Relaxed structures: Ta2Ni3

In Ta2Ni3, one Ta atom in 16 (10-fold site) was replaced by V, Nb or Hf. All runs used one cell of 40 atoms, in which the atoms and the lattice relaxed.

Ta2Ni3 (P4/nmm), relaxed in HSE06:
{"group": "P4/nmm", "origin": 2, "cell": {"a": 3.145, "c": 13.563}, "sites": [["Ni", "2c", 0.25, 0.25, 0.2615], ["Ni", "2c", 0.25, 0.25, 0.4516], ["Ni", "2c", 0.25, 0.25, 0.8364], ["Ta", "2c", 0.25, 0.25, 0.0682], ["Ta", "2c", 0.25, 0.25, 0.6439]]}

V substituting for Ta (10-fold site) in Ta2Ni3 (P4/nmm), 1 in 16, relaxed in r2SCAN:
{"group": "I4mm", "cell": {"a": 6.263, "c": 27.188}, "sites": [["Ni", "2a", 0, 0, 0.1305], ["Ni", "2a", 0, 0, 0.2267], ["Ni", "2a", 0, 0, 0.4175], ["Ni", "2a", 0, 0, 0.6308], ["Ni", "2a", 0, 0, 0.7275], ["Ni", "2a", 0, 0, 0.9167], ["Ni", "4b", 0, 0.5, 0.1305], ["Ni", "4b", 0, 0.5, 0.2263], ["Ni", "4b", 0, 0.5, 0.4179], ["Ni", "8c", 0.2424, 0.2424, 0.3689], ["Ni", "8c", 0.2429, 0.2429, 0.2747], ["Ni", "8c", 0.25, 0.25, 0.5818], ["Ta", "2a", 0, 0, 0.0337], ["Ta", "2a", 0, 0, 0.5337], ["Ta", "2a", 0, 0, 0.8221], ["Ta", "4b", 0, 0.5, 0.0338], ["Ta", "4b", 0, 0.5, 0.3219], ["Ta", "8c", 0.2498, 0.2498, 0.1785], ["Ta", "8c", 0.2499, 0.2499, 0.4656], ["V", "2a", 0, 0, 0.3218]]}

V substituting for Ta (10-fold site) in Ta2Ni3 (P4/nmm), 1 in 16, relaxed in PBEsol:
{"group": "I4mm", "cell": {"a": 6.243, "c": 27.051}, "sites": [["Ni", "2a", 0, 0, 0.1303], ["Ni", "2a", 0, 0, 0.2268], ["Ni", "2a", 0, 0, 0.4176], ["Ni", "2a", 0, 0, 0.6305], ["Ni", "2a", 0, 0, 0.7275], ["Ni", "2a", 0, 0, 0.9169], ["Ni", "4b", 0, 0.5, 0.1303], ["Ni", "4b", 0, 0.5, 0.2264], ["Ni", "4b", 0, 0.5, 0.418], ["Ni", "8c", 0.2426, 0.2426, 0.3691], ["Ni", "8c", 0.2429, 0.2429, 0.2747], ["Ni", "8c", 0.25, 0.25, 0.0817], ["Ta", "2a", 0, 0, 0.0336], ["Ta", "2a", 0, 0, 0.5336], ["Ta", "2a", 0, 0, 0.8221], ["Ta", "4b", 0, 0.5, 0.0336], ["Ta", "4b", 0, 0.5, 0.322], ["Ta", "8c", 0.2498, 0.2498, 0.1785], ["Ta", "8c", 0.2499, 0.2499, 0.4657], ["V", "2a", 0, 0, 0.3219]]}

V substituting for Ta (10-fold site) in Ta2Ni3 (P4/nmm), 1 in 16, relaxed in HSE06:
{"group": "I4mm", "cell": {"a": 6.267, "c": 27.085}, "sites": [["Ni", "2a", 0, 0, 0.131], ["Ni", "2a", 0, 0, 0.2266], ["Ni", "2a", 0, 0, 0.4173], ["Ni", "2a", 0, 0, 0.6312], ["Ni", "2a", 0, 0, 0.7272], ["Ni", "2a", 0, 0, 0.9167], ["Ni", "4b", 0, 0.5, 0.131], ["Ni", "4b", 0, 0.5, 0.2261], ["Ni", "4b", 0, 0.5, 0.4178], ["Ni", "8c", 0.2427, 0.2427, 0.3685], ["Ni", "8c", 0.2433, 0.2433, 0.2749], ["Ni", "8c", 0.25, 0.25, 0.5819], ["Ta", "2a", 0, 0, 0.0338], ["Ta", "2a", 0, 0, 0.5339], ["Ta", "2a", 0, 0, 0.822], ["Ta", "4b", 0, 0.5, 0.034], ["Ta", "4b", 0, 0.5, 0.3219], ["Ta", "8c", 0.2498, 0.2498, 0.1786], ["Ta", "8c", 0.2498, 0.2498, 0.4654], ["V", "2a", 0, 0, 0.3218]]}

Nb substituting for Ta (10-fold site) in Ta2Ni3 (P4/nmm), 1 in 16, relaxed in r2SCAN:
{"group": "I4mm", "cell": {"a": 6.288, "c": 27.217}, "sites": [["Nb", "2a", 0, 0, 0.322], ["Ni", "2a", 0, 0, 0.1303], ["Ni", "2a", 0, 0, 0.226], ["Ni", "2a", 0, 0, 0.4184], ["Ni", "2a", 0, 0, 0.6303], ["Ni", "2a", 0, 0, 0.7259], ["Ni", "2a", 0, 0, 0.9184], ["Ni", "4b", 0, 0.5, 0.1303], ["Ni", "4b", 0, 0.5, 0.226], ["Ni", "4b", 0, 0.5, 0.4183], ["Ni", "8c", 0.2495, 0.2495, 0.8697], ["Ni", "8c", 0.2496, 0.2496, 0.774], ["Ni", "8c", 0.2499, 0.2499, 0.5817], ["Ta", "2a", 0, 0, 0.0339], ["Ta", "2a", 0, 0, 0.5339], ["Ta", "2a", 0, 0, 0.822], ["Ta", "4b", 0, 0.5, 0.0339], ["Ta", "4b", 0, 0.5, 0.322], ["Ta", "8c", 0.25, 0.25, 0.4661], ["Ta", "8c", 0.25, 0.25, 0.178]]}

Nb substituting for Ta (10-fold site) in Ta2Ni3 (P4/nmm), 1 in 16, relaxed in PBEsol:
{"group": "I4mm", "cell": {"a": 6.267, "c": 27.084}, "sites": [["Nb", "2a", 0, 0, 0.322], ["Ni", "2a", 0, 0, 0.1301], ["Ni", "2a", 0, 0, 0.226], ["Ni", "2a", 0, 0, 0.4185], ["Ni", "2a", 0, 0, 0.6301], ["Ni", "2a", 0, 0, 0.726], ["Ni", "2a", 0, 0, 0.9185], ["Ni", "4b", 0, 0.5, 0.1301], ["Ni", "4b", 0, 0.5, 0.2261], ["Ni", "4b", 0, 0.5, 0.4184], ["Ni", "8c", 0.2498, 0.2498, 0.8699], ["Ni", "8c", 0.2498, 0.2498, 0.7739], ["Ni", "8c", 0.2499, 0.2499, 0.5816], ["Ta", "2a", 0, 0, 0.0338], ["Ta", "2a", 0, 0, 0.5338], ["Ta", "2a", 0, 0, 0.822], ["Ta", "4b", 0, 0.5, 0.0338], ["Ta", "4b", 0, 0.5, 0.322], ["Ta", "8c", 0.25, 0.25, 0.4662], ["Ta", "8c", 0.25, 0.25, 0.178]]}

Nb substituting for Ta (10-fold site) in Ta2Ni3 (P4/nmm), 1 in 16, relaxed in HSE06:
{"group": "I4mm", "cell": {"a": 6.292, "c": 27.117}, "sites": [["Nb", "2a", 0, 0, 0.322], ["Ni", "2a", 0, 0, 0.1308], ["Ni", "2a", 0, 0, 0.2258], ["Ni", "2a", 0, 0, 0.4182], ["Ni", "2a", 0, 0, 0.6308], ["Ni", "2a", 0, 0, 0.7258], ["Ni", "2a", 0, 0, 0.9182], ["Ni", "4b", 0, 0.5, 0.1308], ["Ni", "4b", 0, 0.5, 0.2258], ["Ni", "4b", 0, 0.5, 0.4182], ["Ni", "8c", 0.2499, 0.2499, 0.5818], ["Ni", "8c", 0.25, 0.25, 0.8692], ["Ni", "8c", 0.25, 0.25, 0.2742], ["Ta", "2a", 0, 0, 0.0341], ["Ta", "2a", 0, 0, 0.5341], ["Ta", "2a", 0, 0, 0.8219], ["Ta", "4b", 0, 0.5, 0.0341], ["Ta", "4b", 0, 0.5, 0.3219], ["Ta", "8c", 0.25, 0.25, 0.4659], ["Ta", "8c", 0.25, 0.25, 0.1781]]}

Hf substituting for Ta (10-fold site) in Ta2Ni3 (P4/nmm), 1 in 16, relaxed in r2SCAN:
{"group": "I4mm", "cell": {"a": 6.299, "c": 27.25}, "sites": [["Hf", "2a", 0, 0, 0.322], ["Ni", "2a", 0, 0, 0.1299], ["Ni", "2a", 0, 0, 0.2248], ["Ni", "2a", 0, 0, 0.4197], ["Ni", "2a", 0, 0, 0.63], ["Ni", "2a", 0, 0, 0.7246], ["Ni", "2a", 0, 0, 0.9199], ["Ni", "4b", 0, 0.5, 0.1302], ["Ni", "4b", 0, 0.5, 0.2258], ["Ni", "4b", 0, 0.5, 0.4186], ["Ni", "8c", 0.2438, 0.2438, 0.8703], ["Ni", "8c", 0.2439, 0.2439, 0.7735], ["Ni", "8c", 0.25, 0.25, 0.5815], ["Ta", "2a", 0, 0, 0.0339], ["Ta", "2a", 0, 0, 0.5341], ["Ta", "2a", 0, 0, 0.822], ["Ta", "4b", 0, 0.5, 0.0339], ["Ta", "4b", 0, 0.5, 0.322], ["Ta", "8c", 0.2499, 0.2499, 0.4664], ["Ta", "8c", 0.2499, 0.2499, 0.6778]]}

Hf substituting for Ta (10-fold site) in Ta2Ni3 (P4/nmm), 1 in 16, relaxed in PBEsol:
{"group": "I4mm", "cell": {"a": 6.278, "c": 27.119}, "sites": [["Hf", "2a", 0, 0, 0.3221], ["Ni", "2a", 0, 0, 0.1297], ["Ni", "2a", 0, 0, 0.2249], ["Ni", "2a", 0, 0, 0.4197], ["Ni", "2a", 0, 0, 0.6298], ["Ni", "2a", 0, 0, 0.7247], ["Ni", "2a", 0, 0, 0.9199], ["Ni", "4b", 0, 0.5, 0.13], ["Ni", "4b", 0, 0.5, 0.2259], ["Ni", "4b", 0, 0.5, 0.4187], ["Ni", "8c", 0.2441, 0.2441, 0.8705], ["Ni", "8c", 0.2443, 0.2443, 0.7735], ["Ni", "8c", 0.25, 0.25, 0.0814], ["Ta", "2a", 0, 0, 0.0338], ["Ta", "2a", 0, 0, 0.5339], ["Ta", "2a", 0, 0, 0.822], ["Ta", "4b", 0, 0.5, 0.0338], ["Ta", "4b", 0, 0.5, 0.322], ["Ta", "8c", 0.2499, 0.2499, 0.4665], ["Ta", "8c", 0.25, 0.25, 0.6778]]}

Hf substituting for Ta (10-fold site) in Ta2Ni3 (P4/nmm), 1 in 16, relaxed in HSE06:
{"group": "I4mm", "cell": {"a": 6.302, "c": 27.179}, "sites": [["Hf", "2a", 0, 0, 0.322], ["Ni", "2a", 0, 0, 0.1303], ["Ni", "2a", 0, 0, 0.2245], ["Ni", "2a", 0, 0, 0.4196], ["Ni", "2a", 0, 0, 0.6304], ["Ni", "2a", 0, 0, 0.7244], ["Ni", "2a", 0, 0, 0.9198], ["Ni", "4b", 0, 0.5, 0.1306], ["Ni", "4b", 0, 0.5, 0.2256], ["Ni", "4b", 0, 0.5, 0.4185], ["Ni", "8c", 0.2437, 0.2437, 0.8698], ["Ni", "8c", 0.2437, 0.2437, 0.7737], ["Ni", "8c", 0.25, 0.25, 0.0817], ["Ta", "2a", 0, 0, 0.0341], ["Ta", "2a", 0, 0, 0.5343], ["Ta", "2a", 0, 0, 0.8219], ["Ta", "4b", 0, 0.5, 0.0341], ["Ta", "4b", 0, 0.5, 0.322], ["Ta", "8c", 0.2499, 0.2499, 0.6778], ["Ta", "8c", 0.2499, 0.2499, 0.4662]]}
